Relaxed structures: I4/mmm In(110) on C2/m NbAs2(20-1)

4 cells of In(110) on 2 of NbAs2(20-1), with [1-11] along [010]; the film is strained by +3.5% and +2.2% in the plane and −4.5% along its normal. The learned potential PET-MAD placed the film on the substrate, for up to three pairs of terminations. DFT then relaxed up to 6 Å on each side of the interface, with the rest of the substrate held and the rest of the film rigid, and the same atoms of each slab alone.

The interface (24 As, 20 In and 12 Nb atoms), relaxed in r2SCAN+rVV10:
56
Lattice="3.4045 0 0 0 13.7172 0 0 0 36" pbc="T T F"
As 0.003 6.186 6.536
As 1.705 13.045 6.536
As 0.004 2.375 6.733
As 1.706 9.233 6.733
Nb 1.702 4.292 7.332
Nb 0 11.15 7.332
Nb 0.001 0.276 8.42
Nb 1.703 7.135 8.42
As 1.702 2.243 8.993
As 0 9.101 8.993
As 0.002 5.135 9.242
As 1.704 11.994 9.242
As 1.702 6.85 11.124
As 0 13.709 11.124
As 1.702 2.916 11.346
As 0 9.774 11.346
Nb 0 4.875 11.946
Nb 1.702 11.734 11.946
Nb 1.702 0.846 13.046
Nb 0 7.705 13.046
As 0 2.806 13.645
As 1.702 9.665 13.645
As 1.702 5.734 13.864
As 0 12.593 13.863
As 1.702 0.586 15.759
As 3.403 7.442 15.758
As 0.004 3.501 16.005
As 1.696 10.361 16.004
Nb 1.702 5.463 16.575
Nb 3.403 12.323 16.574
Nb 0.003 1.433 17.664
Nb 1.697 8.291 17.661
As 1.714 3.373 18.383
As 3.389 10.232 18.377
As 3.4 6.361 18.48
As 1.704 13.22 18.481
In 0.166 4.472 20.529
In 1.523 11.325 20.52
In 0.089 1.06 20.629
In 1.608 7.913 20.619
In 3.235 9.601 22.639
In 1.857 2.746 22.663
In 2.402 6.089 22.863
In 2.581 12.966 22.861
In 0.788 0.944 24.983
In 0.788 4.374 24.983
In 0.788 7.803 24.983
In 0.788 11.232 24.983
In 2.491 2.654 27.212
In 2.491 6.083 27.212
In 2.491 9.512 27.212
In 2.491 12.942 27.212
In 0.789 0.943 29.443
In 0.789 4.372 29.443
In 0.789 7.802 29.443
In 0.789 11.231 29.443

The slab of C2/m NbAs2(20-1) alone (24 As and 12 Nb atoms), relaxed in r2SCAN+rVV10:
36
Lattice="3.4045 0 0 0 13.7172 0 0 0 25.6" pbc="T T F"
As 0.003 6.186 6.838
As 1.705 13.045 6.838
As 0.004 2.375 7.035
As 1.706 9.233 7.035
Nb 1.702 4.292 7.634
Nb 0 11.15 7.634
Nb 0.001 0.276 8.723
Nb 1.703 7.135 8.723
As 1.702 2.243 9.295
As 0 9.101 9.295
As 0.002 5.135 9.545
As 1.704 11.994 9.545
As 1.702 6.85 11.426
As 0 13.709 11.426
As 1.702 2.916 11.649
As 0 9.774 11.649
Nb 0 4.875 12.248
Nb 1.702 11.734 12.248
Nb 1.702 0.846 13.348
Nb 0 7.705 13.348
As 0 2.806 13.947
As 1.702 9.665 13.947
As 1.702 5.732 14.171
As 0 12.59 14.171
As 1.702 0.568 16.069
As 0 7.426 16.069
As 0 3.492 16.363
As 1.702 10.351 16.363
Nb 1.702 5.471 16.881
Nb 0 12.33 16.881
Nb 0 1.402 17.966
Nb 1.702 8.261 17.966
As 1.702 3.33 18.606
As 3.404 10.189 18.606
As 0 6.348 18.798
As 1.702 13.207 18.798

The strained slab of I4/mmm In(110) alone (20 In atoms), relaxed in r2SCAN+rVV10:
20
Lattice="3.4045 0 0 0 13.7172 0 0 0 22.4" pbc="T T F"
In 0.88 0.977 6.683
In 0.904 4.438 6.672
In 0.916 7.859 6.665
In 0.9 11.259 6.67
In 2.559 2.716 8.938
In 2.569 6.15 8.943
In 2.572 9.563 8.947
In 2.556 12.982 8.944
In 0.805 1.007 11.209
In 0.805 4.436 11.209
In 0.805 7.866 11.209
In 0.805 11.295 11.209
In 2.509 2.716 13.438
In 2.509 6.146 13.438
In 2.509 9.575 13.438
In 2.509 13.004 13.438
In 0.807 1.006 15.668
In 0.807 4.435 15.668
In 0.807 7.864 15.668
In 0.807 11.294 15.668
